Relaxed point defects in ZnBeTe2 (I-42d)

Each is one defect in a periodic cell, named by the atoms that it adds and removes. Nearby atoms may have rearranged, and its site needn't be the most stable one. Unless it was free, the lattice is the bulk crystal's, which may come from another functional.

One Te vacancy (Be12Te23Zn12, charge +2), relaxed in r2SCAN+rVV10:
47
Lattice="2.9363 -8.8088 -5.8172 2.9363 8.8088 -5.8172 8.8088 -2.9363 5.8172" pbc="T T T"
Zn 5.906 -2.969 -8.773
Be 9.096 -0.345 -8.381
Zn 5.548 3.229 -8.411
Te 4.376 -4.543 -7.291
Te 4.407 1.261 -7.275
Te 7.309 -1.355 -7.247
Be 6.17 -5.533 -6.15
Zn 8.833 -2.972 -5.793
Zn 2.959 -2.88 -5.824
Be 5.893 0.008 -5.785
Be 11.729 -0.009 -5.785
Zn 8.804 2.927 -5.77
Be 5.861 5.861 -5.792
Te 4.556 -1.452 -4.361
Te 10.424 -1.473 -4.359
Te 7.209 1.457 -4.357
Te 4.568 4.374 -4.379
Te 7.177 -4.434 -4.324
Te 13.035 -4.441 -4.329
Zn 2.92 0.029 -2.951
Zn 8.858 -5.906 -2.935
Be 5.862 -2.906 -2.93
Be 11.711 -2.94 -2.924
Zn 8.822 -0.004 -2.897
Be 5.903 2.929 -2.931
Te 10.261 -10.072 -1.47
Te 10.259 -4.256 -1.467
Te 1.507 -1.617 -1.471
Te 7.335 -1.619 -1.468
Te 4.42 1.602 -1.483
Te 10.294 1.624 -1.47
Te 7.348 4.248 -1.46
Te 7.356 -7.462 -1.437
Te 4.443 -4.234 -1.432
Zn 11.411 5.589 -0.314
Be 8.792 -2.938 -0.022
Zn 5.913 0.013 -0.006
Zn 11.736 -0.005 -0.017
Be 8.808 2.908 -0.022
Te 10.119 -7.297 1.405
Te 7.48 -4.383 1.45
Te 10.122 -1.472 1.422
Te 4.234 -1.423 1.422
Te 7.51 1.451 1.437
Be 8.793 -5.851 2.888
Zn 5.849 -2.931 2.891
Be 8.832 -0.021 2.861

One Te vacancy (Be12Te23Zn12, charge -2), relaxed in r2SCAN+rVV10:
47
Lattice="2.9363 -8.8088 -5.8172 2.9363 8.8088 -5.8172 8.8088 -2.9363 5.8172" pbc="T T T"
Zn 6.593 -0.4 -10.559
Be 8.448 -0.192 -8.894
Zn 5.76 -2.962 -8.72
Te 4.478 1.389 -7.385
Te 4.316 -4.495 -7.233
Te 7.228 -1.393 -7.19
Zn 2.969 2.866 -5.878
Be 5.889 -5.671 -5.823
Zn 8.846 -2.894 -5.759
Be 5.734 0.045 -5.825
Zn 4.892 -7.096 -4.508
Te 10.416 -1.382 -4.35
Te 7.155 1.502 -4.39
Te 4.512 4.434 -4.391
Te 7.197 -4.282 -4.331
Te 12.986 -4.349 -4.337
Te 4.47 -1.411 -4.311
Zn 8.69 -5.859 -2.863
Zn 8.762 0.051 -2.9
Be 5.855 2.98 -2.943
Be 5.789 -2.899 -2.848
Be 11.713 -2.873 -2.827
Zn 2.866 0.058 -2.831
Te 4.275 -4.343 -1.653
Te 7.094 -7.523 -1.605
Te 7.328 4.304 -1.463
Te 10.194 -4.216 -1.43
Te 7.282 -1.552 -1.417
Te 10.252 1.643 -1.426
Te 4.373 1.733 -1.444
Te 10.323 -10.105 -1.296
Te 1.413 -1.544 -1.342
Be 8.759 -8.69 -0.061
Zn 5.767 -5.773 -0.104
Be 2.97 -2.994 -0.132
Be 8.745 -2.897 0.036
Zn 5.802 0.078 0.027
Be 8.776 2.962 -0.001
Zn 11.617 -5.848 0.098
Te 4.195 -1.489 1.427
Te 10.075 -7.359 1.501
Te 7.408 -4.37 1.46
Te 10.079 -1.415 1.48
Te 7.436 1.523 1.494
Be 8.779 -5.835 2.901
Zn 5.921 -2.806 2.988
Be 8.713 0.007 2.977

One Te vacancy (Be12Te23Zn12, charge +1, atomic moments summing to 0.3 μB), loosely relaxed in r2SCAN+rVV10:
47
Lattice="2.9363 -8.8088 -5.8172 2.9363 8.8088 -5.8172 8.8088 -2.9363 5.8172" pbc="T T T"
Zn 5.879 -2.955 -8.753
Be 8.972 -0.232 -8.491
Te 4.365 -4.537 -7.278
Te 4.422 1.304 -7.293
Te 7.307 -1.346 -7.243
Be 6.063 -5.617 -6.053
Zn 8.826 -2.956 -5.79
Be 5.854 0.008 -5.801
Be 11.739 0.023 -5.795
Zn 2.947 2.928 -5.836
Zn 8.778 2.964 -5.81
Be 5.855 5.851 -5.829
Te 4.543 -1.469 -4.361
Te 10.435 -1.464 -4.359
Te 7.197 1.463 -4.366
Te 4.559 4.39 -4.369
Te 7.17 -4.428 -4.331
Te 13.051 -4.405 -4.342
Zn 2.989 -5.99 -3.016
Zn 8.837 -5.894 -2.917
Be 5.842 -2.933 -2.903
Be 11.731 -2.934 -2.899
Zn 2.923 0.02 -2.942
Zn 8.814 0.002 -2.904
Be 5.889 2.933 -2.923
Te 10.266 -10.084 -1.456
Te 7.327 -7.469 -1.45
Te 4.37 -4.291 -1.504
Te 10.258 -4.251 -1.458
Te 7.325 -1.619 -1.462
Te 4.401 1.614 -1.463
Te 10.29 1.621 -1.46
Te 7.341 4.258 -1.456
Te 1.482 -1.575 -1.432
Zn 11.613 5.821 -0.075
Zn 11.711 -5.85 0.025
Be 8.788 -2.936 -0.012
Zn 5.9 0.017 0.001
Be 8.819 2.932 -0.02
Te 10.12 -1.468 1.43
Te 4.215 -1.426 1.42
Te 7.507 1.469 1.445
Te 10.142 -7.35 1.479
Te 7.481 -4.395 1.457
Be 8.808 -5.851 2.921
Zn 5.851 -2.921 2.897
Be 8.817 -0.015 2.879

One Te vacancy (Be12Te23Zn12, charge -3, atomic moments summing to 0.5 μB), relaxed in r2SCAN+rVV10:
47
Lattice="2.9363 -8.8088 -5.8172 2.9363 8.8088 -5.8172 8.8088 -2.9363 5.8172" pbc="T T T"
Zn 6.061 0.14 -11.078
Zn 5.768 -2.921 -8.728
Be 8.678 0.039 -8.732
Te 4.464 1.376 -7.382
Te 7.271 -1.312 -7.258
Te 4.376 -4.525 -7.216
Zn 8.804 -2.855 -5.771
Be 5.759 0.035 -5.846
Be 5.889 -5.791 -5.74
Zn 4.881 -7.281 -4.474
Te 7.159 1.5 -4.393
Te 4.499 4.431 -4.387
Te 12.918 -4.415 -4.344
Te 7.207 -4.307 -4.338
Te 4.501 -1.431 -4.327
Te 10.425 -1.4 -4.331
Zn 8.721 -5.847 -2.855
Zn 8.767 0.048 -2.901
Be 5.836 2.964 -2.944
Be 5.802 -2.929 -2.85
Be 11.71 -2.912 -2.831
Zn 2.865 -0.001 -2.826
Te 4.296 -4.33 -1.589
Te 4.372 1.698 -1.453
Te 7.296 4.301 -1.464
Te 10.282 -10.131 -1.354
Te 7.281 -7.498 -1.433
Te 10.216 -4.229 -1.4
Te 1.371 -1.576 -1.385
Te 7.293 -1.572 -1.425
Te 10.242 1.646 -1.429
Zn 5.806 -5.779 -0.075
Be 2.933 -2.964 -0.109
Zn 11.77 -0.071 -0.064
Be 8.839 -8.707 0.035
Be 8.753 -2.907 0.043
Zn 5.782 0.038 0.02
Be 8.719 2.935 0.017
Zn 11.652 -5.894 0.095
Te 4.146 -1.435 1.436
Te 7.431 -4.375 1.478
Te 10.092 -1.431 1.487
Te 7.41 1.47 1.501
Te 10.169 -7.397 1.568
Be 8.827 -5.868 2.882
Zn 5.855 -2.818 2.924
Be 8.754 0.008 2.987

One interstitial Te atom (Be12Te25Zn12, charge -2), loosely relaxed in r2SCAN+rVV10:
49
Lattice="2.9363 -8.8088 -5.8172 2.9363 8.8088 -5.8172 8.8088 -2.9363 5.8172" pbc="T T T"
Zn 5.856 -0.049 -11.552
Zn 5.788 -3.085 -9.076
Be 8.788 -0.027 -8.673
Te 7.222 -1.412 -7.395
Te 4.483 -4.545 -7.282
Te 4.307 1.452 -7.283
Zn 8.761 -3.041 -6.006
Be 5.647 -0.134 -5.997
Be 5.888 -5.873 -5.777
Zn 3.265 2.846 -5.425
Zn 9.051 2.684 -5.295
Te 6.9 1.281 -4.56
Te 10.309 -1.513 -4.541
Te 4.493 -1.525 -4.352
Te 4.575 -7.347 -4.327
Te 7.203 -4.385 -4.347
Te 12.898 -4.019 -4.088
Te 5 4.316 -4.123
Zn 8.564 -0.197 -3.251
Be 5.867 -2.951 -2.872
Zn 3.017 -5.801 -2.845
Zn 8.725 -5.83 -2.784
Be 11.522 -2.64 -2.831
Zn 2.946 -0.089 -2.769
Te 9.857 1.939 -2.845
Be 6.099 2.729 -2.796
Zn 8.883 5.835 -2.843
Te 7.329 -1.524 -1.457
Te 10.326 -10.132 -1.4
Te 7.311 -7.506 -1.378
Te 4.559 -4.32 -1.356
Te 10.255 -4.162 -1.416
Te 1.497 -1.7 -1.358
Te 4.442 1.599 -1.376
Te 7.477 4.14 -1.362
Zn 11.775 -5.887 -0.073
Be 8.824 -8.817 0.001
Be 8.92 -2.684 -0.043
Be 3.08 -3.016 0.051
Zn 5.907 0.041 0.112
Te 10.825 2.075 0.143
Be 8.754 3.126 0.439
Te 7.669 -4.084 1.345
Te 10.233 -7.353 1.393
Te 4.313 -1.466 1.536
Te 10.237 -1.458 1.587
Te 7.434 1.503 1.649
Be 8.958 -5.736 2.672
Be 8.848 0.002 2.982

One interstitial Te atom (Be12Te25Zn12, charge -1, atomic moments summing to 0.5 μB), loosely relaxed in r2SCAN+rVV10:
49
Lattice="2.9363 -8.8088 -5.8172 2.9363 8.8088 -5.8172 8.8088 -2.9363 5.8172" pbc="T T T"
Zn 5.853 -0.047 -11.567
Zn 5.859 -3.019 -8.954
Be 8.801 -0.024 -8.683
Te 4.487 -4.555 -7.296
Te 7.278 -1.374 -7.329
Te 4.34 1.464 -7.246
Zn 8.78 -3.026 -5.951
Zn 3.017 -2.921 -5.904
Be 5.744 -0.048 -5.948
Be 5.89 -5.872 -5.781
Be 5.948 5.823 -5.76
Zn 8.833 2.937 -5.677
Zn 3.207 2.768 -5.37
Te 10.393 -1.542 -4.508
Te 7.04 1.389 -4.512
Te 4.542 -1.472 -4.364
Te 4.577 -7.357 -4.339
Te 7.201 -4.388 -4.34
Te 12.96 -4.085 -4.069
Te 4.935 4.321 -4.122
Zn 8.649 -0.209 -3.25
Zn 2.98 -5.827 -2.902
Be 5.892 -2.913 -2.904
Zn 8.731 -5.836 -2.786
Be 11.595 -2.688 -2.787
Zn 2.958 -0.09 -2.769
Be 6.088 2.775 -2.759
Zn 8.853 5.815 -2.845
Te 9.927 1.878 -2.614
Te 7.345 -1.521 -1.477
Te 10.302 -10.151 -1.411
Te 7.301 -7.496 -1.378
Te 4.461 -4.243 -1.44
Te 10.263 -4.18 -1.415
Te 1.466 -1.7 -1.39
Te 4.441 1.594 -1.378
Te 7.474 4.153 -1.324
Be 8.859 -2.762 -0.055
Be 8.825 -8.813 -0.004
Zn 5.906 0.023 0.093
Te 10.791 2.009 0.092
Be 8.74 3.097 0.484
Te 10.25 -7.34 1.346
Te 7.574 -4.2 1.322
Te 4.303 -1.478 1.521
Te 10.157 -1.538 1.598
Te 7.415 1.472 1.66
Be 8.952 -5.776 2.627
Be 8.833 -0.02 2.987

Te in place of one Be atom (Be11Te25Zn12, charge +2), loosely relaxed in r2SCAN+rVV10:
48
Lattice="2.9363 -8.8088 -5.8172 2.9363 8.8088 -5.8172 8.8088 -2.9363 5.8172" pbc="T T T"
Zn 5.791 -3.043 -8.844
Te 7.568 -1.556 -7.571
Te 4.176 1.579 -7.56
Te 4.408 -4.569 -7.272
Be 5.878 -5.867 -5.822
Zn 8.82 -3.013 -5.777
Zn 14.64 -2.919 -5.81
Te 5.83 -0.04 -5.817
Te 4.565 -7.347 -4.399
Te 7.179 -4.411 -4.356
Te 13.041 -4.402 -4.372
Te 10.37 -1.456 -4.424
Te 4.588 4.362 -4.399
Te 4.279 -1.73 -4.054
Te 7.421 1.667 -4.104
Be 5.967 -8.755 -3.018
Zn 3.026 -5.775 -3.037
Be 11.649 -2.972 -3.012
Zn 8.83 -5.862 -2.915
Be 11.75 2.939 -2.897
Be 5.922 -3.028 -2.815
Zn 8.908 -0.081 -2.786
Zn 2.829 0.079 -2.762
Be 5.832 3.002 -2.826
Te 10.274 -10.112 -1.458
Te 7.353 -7.492 -1.478
Te 10.278 -4.229 -1.462
Te 4.399 -4.301 -1.397
Te 1.426 -1.629 -1.393
Te 7.355 -1.642 -1.434
Te 4.419 1.63 -1.427
Te 10.281 1.649 -1.418
Te 7.373 4.262 -1.435
Zn 11.674 -5.93 -0.084
Be 8.792 -8.82 -0.036
Zn 5.994 -5.834 -0.025
Be 2.939 -2.926 0.004
Be 8.828 -2.939 0.011
Zn 5.918 0.014 -0.009
Be 8.789 2.922 0.017
Zn 11.677 0.041 0.066
Te 10.076 -7.335 1.421
Te 4.307 -1.474 1.41
Te 7.533 -4.38 1.481
Te 10.125 -1.474 1.469
Te 7.493 1.467 1.466
Zn 5.892 -2.923 2.915
Be 8.802 0 2.905

Te in place of one Be atom (Be11Te25Zn12, charge +1, atomic moments summing to 0.6 μB), loosely relaxed in r2SCAN+rVV10:
48
Lattice="2.9363 -8.8088 -5.8172 2.9363 8.8088 -5.8172 8.8088 -2.9363 5.8172" pbc="T T T"
Zn 5.873 -3.007 -8.842
Te 7.684 -1.549 -7.608
Te 4.163 1.64 -7.559
Te 4.441 -4.51 -7.25
Te 5.478 -0.451 -6.169
Be 5.894 -5.839 -5.804
Zn 8.841 -3.033 -5.801
Zn 14.636 -2.907 -5.779
Zn 8.841 2.877 -5.741
Te 4.581 -7.33 -4.387
Te 10.35 -1.454 -4.445
Te 4.598 4.345 -4.414
Te 7.192 -4.383 -4.333
Te 13.046 -4.378 -4.335
Te 7.239 1.484 -4.258
Te 4.254 -1.719 -3.917
Be 6.031 -8.732 -3.037
Zn 3.038 -5.755 -3.017
Be 11.649 -2.897 -3.006
Zn 8.849 -5.83 -2.883
Zn 8.836 -0.016 -2.879
Be 5.89 2.948 -2.89
Be 11.741 2.938 -2.888
Be 5.937 -3.02 -2.76
Zn 2.815 0.109 -2.697
Te 10.287 -10.103 -1.454
Te 7.37 -7.458 -1.464
Te 7.387 4.245 -1.464
Te 4.438 -4.325 -1.364
Te 10.316 -4.198 -1.43
Te 1.403 -1.629 -1.361
Te 7.404 -1.629 -1.421
Te 10.253 1.648 -1.435
Te 4.438 1.667 -1.41
Be 8.787 -8.823 -0.036
Zn 11.701 -5.9 0.002
Be 2.953 -2.939 0
Be 8.836 -2.937 0.04
Zn 5.956 0.036 -0.029
Be 8.81 2.952 0.017
Zn 11.662 0.064 0.064
Te 10.067 -7.342 1.424
Te 4.347 -1.457 1.374
Te 7.519 -4.408 1.473
Te 10.13 -1.454 1.499
Te 7.51 1.497 1.48
Zn 5.908 -2.92 2.904
Be 8.824 0.039 2.934

Zn in place of one Te atom (Be12Te23Zn13, charge -2), relaxed in r2SCAN+rVV10:
48
Lattice="2.9363 -8.8088 -5.8172 2.9363 8.8088 -5.8172 8.8088 -2.9363 5.8172" pbc="T T T"
Zn 6.458 1.064 -8.919
Zn 5.804 -2.9 -8.765
Be 8.642 0.219 -8.518
Te 4.391 -4.522 -7.287
Te 4.415 1.256 -7.29
Te 7.321 -1.399 -7.177
Be 5.985 -5.826 -5.961
Zn 2.972 2.999 -5.867
Be 5.811 -0.058 -5.771
Zn 8.849 -2.967 -5.712
Zn 2.984 -8.42 -5.511
Zn 5.129 -7.364 -4.718
Te 12.973 -4.404 -4.411
Te 7.215 1.483 -4.434
Te 4.564 4.471 -4.405
Te 7.182 -4.404 -4.348
Te 4.501 -1.484 -4.314
Te 10.46 -1.44 -4.333
Be 5.926 2.977 -3.019
Zn 8.752 -5.892 -2.886
Be 5.808 -2.969 -2.862
Be 11.7 -3 -2.875
Zn 2.894 0.027 -2.877
Zn 8.784 0.013 -2.924
Te 4.484 1.694 -1.585
Te 10.236 -10.037 -1.461
Te 4.285 -4.287 -1.543
Te 7.301 -1.594 -1.454
Te 10.258 1.655 -1.489
Te 7.338 4.313 -1.506
Te 10.225 -4.277 -1.419
Te 1.363 -1.476 -1.389
Te 7.336 -7.447 -1.338
Zn 5.829 -5.716 -0.056
Be 2.927 -2.861 -0.098
Be 8.773 -2.907 -0.001
Zn 5.799 0.038 -0.019
Be 8.757 2.944 -0.032
Be 8.864 -8.689 0.076
Zn 11.672 -5.933 0.079
Te 10.138 -1.418 1.409
Te 7.44 1.484 1.427
Te 7.439 -4.311 1.484
Te 4.064 -1.276 1.455
Te 10.201 -7.39 1.616
Be 8.841 -5.813 2.88
Zn 5.795 -2.757 2.871
Be 8.789 0.04 2.891

Zn in place of one Te atom (Be12Te23Zn13, charge -4), relaxed in r2SCAN+rVV10:
48
Lattice="2.9363 -8.8088 -5.8172 2.9363 8.8088 -5.8172 8.8088 -2.9363 5.8172" pbc="T T T"
Zn 5.775 -2.883 -8.786
Be 8.792 -0.008 -8.715
Te 4.357 -4.52 -7.308
Te 7.313 -1.344 -7.279
Te 4.41 1.34 -7.319
Be 5.766 -5.89 -5.85
Be 5.819 -0.005 -5.867
Zn 8.763 -2.918 -5.75
Zn 3.32 -8.282 -5.299
Zn 5.253 -7.36 -4.362
Te 7.142 -4.407 -4.379
Te 13.014 -4.344 -4.443
Te 4.517 -1.455 -4.358
Te 10.454 -1.448 -4.352
Te 7.201 1.476 -4.42
Te 4.518 4.404 -4.387
Zn 3.346 -6.334 -3.478
Be 5.88 2.929 -2.968
Zn 8.692 -5.91 -2.898
Be 5.814 -2.966 -2.888
Be 11.74 -2.971 -2.889
Zn 8.795 0.004 -2.926
Zn 2.87 -0.03 -2.835
Te 4.323 -4.282 -1.502
Te 10.217 -4.265 -1.458
Te 7.291 -1.593 -1.451
Te 4.396 1.671 -1.518
Te 7.313 4.277 -1.469
Te 10.286 -10.133 -1.418
Te 7.345 -7.557 -1.393
Te 1.387 -1.589 -1.392
Te 10.245 1.628 -1.447
Zn 5.87 -5.823 -0.098
Be 2.932 -2.93 -0.059
Be 8.876 -8.754 0.026
Zn 11.679 -5.907 0.042
Be 8.766 -2.932 -0.001
Zn 11.738 -0.06 -0.032
Zn 5.728 0.004 0.024
Be 8.749 2.957 0.024
Te 7.413 1.464 1.436
Te 10.152 -7.373 1.54
Te 7.498 -4.421 1.452
Te 4.229 -1.536 1.5
Te 10.072 -1.462 1.467
Be 8.864 -5.879 2.901
Zn 5.913 -2.9 2.91
Be 8.715 0.009 2.923

Zn in place of one Te atom (Be12Te23Zn13, charge -3, atomic moments summing to 0.5 μB), relaxed in r2SCAN+rVV10:
48
Lattice="2.9363 -8.8088 -5.8172 2.9363 8.8088 -5.8172 8.8088 -2.9363 5.8172" pbc="T T T"
Zn 6.098 2.212 -9.111
Zn 5.799 -2.861 -8.792
Be 8.786 0.076 -8.647
Te 4.391 -4.53 -7.336
Te 7.321 -1.325 -7.263
Te 4.354 1.28 -7.236
Be 5.814 -5.952 -5.937
Zn 8.763 -2.925 -5.76
Be 5.832 -0.031 -5.815
Zn 3.173 -8.073 -5.433
Zn 5.171 -7.323 -4.366
Te 7.141 -4.451 -4.404
Te 13.054 -4.31 -4.448
Te 4.522 -1.498 -4.354
Te 7.211 1.467 -4.399
Te 4.544 4.43 -4.383
Te 10.45 -1.464 -4.344
Be 5.897 2.944 -2.97
Zn 8.713 -5.913 -2.905
Be 5.815 -3.014 -2.904
Be 11.727 -3 -2.886
Zn 2.88 -0.053 -2.862
Zn 8.811 -0.004 -2.908
Te 4.426 1.643 -1.559
Te 10.235 -10.075 -1.48
Te 4.314 -4.336 -1.528
Te 7.303 -1.636 -1.469
Te 7.324 4.293 -1.476
Te 7.358 -7.519 -1.362
Te 10.229 -4.301 -1.448
Te 10.263 1.64 -1.446
Te 1.381 -1.528 -1.35
Zn 5.861 -5.813 -0.06
Be 2.94 -2.921 -0.079
Zn 11.701 -5.95 0.034
Be 8.78 -2.947 -0.006
Zn 5.788 0 -0.02
Zn 11.733 -0.009 0.008
Be 8.784 2.987 0.01
Be 8.87 -8.741 0.057
Te 7.435 1.486 1.41
Te 7.499 -4.412 1.467
Te 4.207 -1.46 1.466
Te 10.085 -1.467 1.459
Te 10.201 -7.4 1.578
Be 8.886 -5.86 2.931
Zn 5.871 -2.888 2.871
Be 8.74 0.034 2.886

Be in place of one Te atom (Be13Te23Zn12, charge +2), relaxed in r2SCAN+rVV10:
48
Lattice="2.9363 -8.8088 -5.8172 2.9363 8.8088 -5.8172 8.8088 -2.9363 5.8172" pbc="T T T"
Be 5.93 0.197 -8.943
Zn 5.861 -3.006 -8.82
Be 9.089 -0.279 -8.537
Te 4.371 -4.519 -7.298
Te 7.274 -1.263 -7.342
Te 4.382 1.309 -7.29
Be 6.169 -5.537 -6.183
Be 5.824 0.036 -5.758
Zn 8.948 -3.045 -5.713
Zn 3.123 -8.287 -5.442
Te 7.171 -4.4 -4.372
Te 13.09 -4.339 -4.374
Te 4.527 -1.457 -4.358
Te 10.449 -1.416 -4.388
Te 7.222 1.481 -4.403
Te 4.612 4.421 -4.42
Zn 3.05 -6.204 -3.346
Zn 8.847 -5.889 -2.968
Be 5.909 2.936 -2.973
Be 11.68 -2.966 -2.902
Be 5.814 -2.94 -2.925
Zn 2.889 -0.006 -2.904
Zn 8.79 -0.002 -2.923
Te 4.328 -4.393 -1.645
Te 7.345 -7.452 -1.5
Te 10.235 -4.264 -1.473
Te 7.316 -1.627 -1.493
Te 4.442 1.62 -1.517
Te 10.299 1.653 -1.516
Te 7.371 4.298 -1.533
Te 10.346 -10.078 -1.417
Te 1.417 -1.426 -1.287
Zn 5.848 -5.812 -0.053
Be 2.941 -2.94 -0.129
Be 8.808 2.933 -0.119
Be 8.841 -8.741 -0.033
Zn 11.713 -5.833 0.014
Be 8.789 -2.922 -0.042
Zn 5.941 0.05 -0.032
Zn 11.676 0.129 0.052
Te 7.52 -4.409 1.413
Te 4.305 -1.47 1.368
Te 10.14 -1.469 1.405
Te 7.555 1.508 1.412
Te 10.17 -7.349 1.481
Zn 5.985 -2.898 2.889
Be 8.833 -0.007 2.858
Be 8.868 -5.768 2.965

Be in place of one Te atom (Be13Te23Zn12, charge +4), relaxed in r2SCAN+rVV10:
48
Lattice="2.9363 -8.8088 -5.8172 2.9363 8.8088 -5.8172 8.8088 -2.9363 5.8172" pbc="T T T"
Zn 5.944 -3.083 -8.781
Be 9.157 -0.257 -8.463
Zn 5.624 3.342 -8.499
Be 5.475 -0.435 -8.39
Te 4.383 -4.533 -7.303
Te 7.372 -1.324 -7.258
Te 4.434 1.364 -7.277
Be 6.197 -5.523 -6.186
Zn 2.983 -2.839 -5.854
Be 5.932 0.043 -5.725
Zn 8.991 -3.154 -5.646
Te 13.112 -4.374 -4.386
Te 4.58 -1.426 -4.387
Te 10.448 -1.416 -4.406
Te 7.264 1.509 -4.392
Te 4.654 4.411 -4.421
Te 7.165 -4.427 -4.337
Zn 8.892 -5.866 -2.974
Be 5.898 -2.855 -2.954
Zn 2.98 0.073 -2.974
Be 5.937 2.932 -2.957
Be 11.676 -2.883 -2.946
Zn 8.809 0.001 -2.926
Te 10.336 1.652 -1.557
Te 10.276 -10.02 -1.524
Te 7.389 -7.41 -1.477
Te 4.49 -4.183 -1.461
Te 10.292 -4.223 -1.503
Te 1.557 -1.59 -1.529
Te 7.359 -1.587 -1.492
Te 4.466 1.639 -1.517
Te 7.409 4.293 -1.536
Be 8.745 2.804 -0.187
Be 8.816 -2.906 -0.074
Be 8.82 -8.775 -0.031
Zn 5.912 -5.83 0.001
Be 2.971 -2.888 -0.033
Zn 5.94 0.049 -0.049
Zn 11.595 0.199 0.149
Te 10.131 -7.258 1.346
Te 7.519 -4.345 1.401
Te 10.139 -1.474 1.406
Te 4.258 -1.374 1.369
Te 7.542 1.485 1.401
Be 8.842 -5.792 2.827
Zn 5.905 -2.862 2.806
Be 8.861 0.009 2.816
Zn 8.574 -3.121 5.381

Be in place of one Te atom (Be13Te23Zn12, charge -2), loosely relaxed in r2SCAN+rVV10:
48
Lattice="2.9363 -8.8088 -5.8172 2.9363 8.8088 -5.8172 8.8088 -2.9363 5.8172" pbc="T T T"
Zn 6.544 1.209 -8.974
Zn 5.786 -2.92 -8.717
Be 8.641 0.256 -8.52
Te 4.466 1.277 -7.341
Te 4.405 -4.577 -7.235
Te 7.324 -1.376 -7.187
Zn 3.006 3.008 -5.899
Be 5.861 -6.046 -5.795
Be 5.817 -0.047 -5.786
Zn 8.787 -2.984 -5.703
Zn 3.134 -8.417 -5.565
Be 5.118 -7.656 -4.677
Te 13.026 -4.382 -4.411
Te 7.193 1.494 -4.416
Te 4.555 4.49 -4.4
Te 7.127 -4.446 -4.348
Te 4.502 -1.48 -4.336
Te 10.435 -1.453 -4.342
Be 5.893 2.987 -2.998
Zn 8.755 -5.857 -2.884
Be 5.806 -2.969 -2.869
Be 11.726 -2.987 -2.896
Zn 2.902 0.025 -2.894
Zn 8.78 0.021 -2.924
Te 4.448 1.696 -1.565
Te 4.282 -4.276 -1.531
Te 7.302 -1.593 -1.458
Te 10.259 1.663 -1.493
Te 7.321 4.322 -1.49
Te 10.259 -10.043 -1.445
Te 10.25 -4.258 -1.424
Te 1.364 -1.496 -1.432
Te 7.343 -7.429 -1.339
Be 2.912 -2.851 -0.097
Zn 5.815 -5.718 -0.04
Be 8.785 -2.895 -0.007
Zn 5.821 0.07 -0.045
Be 8.781 2.969 -0.019
Be 8.849 -8.703 0.076
Zn 11.678 -5.943 0.056
Te 10.155 -1.404 1.394
Te 4.027 -1.198 1.423
Te 7.451 1.504 1.436
Te 7.418 -4.28 1.478
Te 10.179 -7.379 1.597
Be 8.813 -5.808 2.858
Zn 5.773 -2.739 2.905
Be 8.802 0.053 2.896

Be in place of one Te atom (Be13Te23Zn12, charge +1, atomic moments summing to 0.5 μB), relaxed in r2SCAN+rVV10:
48
Lattice="2.9363 -8.8088 -5.8172 2.9363 8.8088 -5.8172 8.8088 -2.9363 5.8172" pbc="T T T"
Zn 6.035 0.181 -11.231
Be 6.512 0.611 -8.994
Zn 5.778 -2.98 -8.872
Be 8.875 0.005 -8.614
Te 7.25 -1.306 -7.37
Te 4.433 1.245 -7.421
Te 4.353 -4.536 -7.3
Be 6.13 -5.552 -6.155
Zn 8.901 -2.997 -5.816
Be 5.811 0 -5.827
Te 12.955 -4.463 -4.456
Te 7.174 -4.387 -4.378
Te 4.521 -1.454 -4.372
Te 10.429 -1.452 -4.411
Te 7.185 1.472 -4.437
Te 4.558 4.404 -4.436
Zn 3.273 -5.935 -3.091
Zn 8.829 -5.9 -2.957
Be 11.68 -3.025 -2.975
Zn 8.788 -0.001 -2.961
Be 5.868 2.928 -2.995
Be 5.851 -2.889 -2.925
Zn 2.876 -0.003 -2.922
Te 10.23 -4.263 -1.476
Te 4.427 -4.213 -1.467
Te 7.332 -1.597 -1.484
Te 4.414 1.612 -1.506
Te 10.272 1.617 -1.53
Te 7.336 4.246 -1.544
Te 10.382 -10.147 -1.377
Te 7.367 -7.458 -1.44
Te 1.43 -1.498 -1.347
Zn 11.753 0.037 -0.083
Be 8.755 2.871 -0.081
Be 8.887 -8.795 -0.007
Zn 5.893 -5.819 0
Zn 11.699 -5.848 0.013
Be 2.924 -2.883 -0.034
Be 8.788 -2.927 -0.033
Zn 5.863 -0.008 -0.005
Te 10.158 -1.459 1.374
Te 7.48 1.429 1.424
Te 10.212 -7.376 1.511
Te 7.518 -4.382 1.462
Te 4.208 -1.4 1.467
Zn 5.924 -2.872 2.931
Be 8.812 -0.049 2.869
Be 8.859 -5.817 2.953

Be in place of one Te atom (Be13Te23Zn12, charge +3, atomic moments summing to 0.4 μB), relaxed in r2SCAN+rVV10:
48
Lattice="2.9363 -8.8088 -5.8172 2.9363 8.8088 -5.8172 8.8088 -2.9363 5.8172" pbc="T T T"
Be 5.848 -0.045 -9.008
Zn 5.866 -3.065 -8.813
Be 9.123 -0.266 -8.484
Zn 5.623 3.281 -8.522
Te 7.299 -1.302 -7.355
Te 4.458 1.269 -7.377
Te 4.375 -4.551 -7.288
Be 6.182 -5.543 -6.171
Zn 2.975 -2.852 -5.85
Be 5.899 0.019 -5.783
Zn 2.99 -8.724 -5.687
Zn 8.941 -3.09 -5.738
Te 12.999 -4.466 -4.38
Te 7.173 -4.41 -4.357
Te 4.556 -1.424 -4.381
Te 10.436 -1.431 -4.427
Te 7.235 1.485 -4.417
Te 4.62 4.4 -4.433
Zn 8.879 -5.87 -2.977
Be 11.65 -2.953 -2.973
Be 5.877 -2.869 -2.959
Zn 8.796 -0.013 -2.95
Be 5.913 2.92 -2.98
Zn 2.924 0.033 -2.937
Te 10.305 1.627 -1.561
Te 7.383 -7.428 -1.486
Te 4.472 -4.209 -1.471
Te 10.262 -4.236 -1.483
Te 7.344 -1.594 -1.495
Te 4.449 1.624 -1.516
Te 7.376 4.261 -1.542
Te 10.355 -10.092 -1.404
Te 1.486 -1.52 -1.393
Be 8.767 2.833 -0.163
Be 8.797 -2.91 -0.055
Be 8.843 -8.771 -0.032
Zn 5.913 -5.84 0.007
Be 2.968 -2.889 -0.035
Zn 5.934 0.048 -0.04
Zn 11.652 0.135 0.054
Te 10.116 -7.229 1.39
Te 7.508 -4.348 1.431
Te 10.15 -1.473 1.392
Te 4.303 -1.419 1.406
Te 7.543 1.466 1.422
Be 8.826 -5.756 2.907
Zn 5.948 -2.878 2.911
Be 8.844 -0.032 2.858
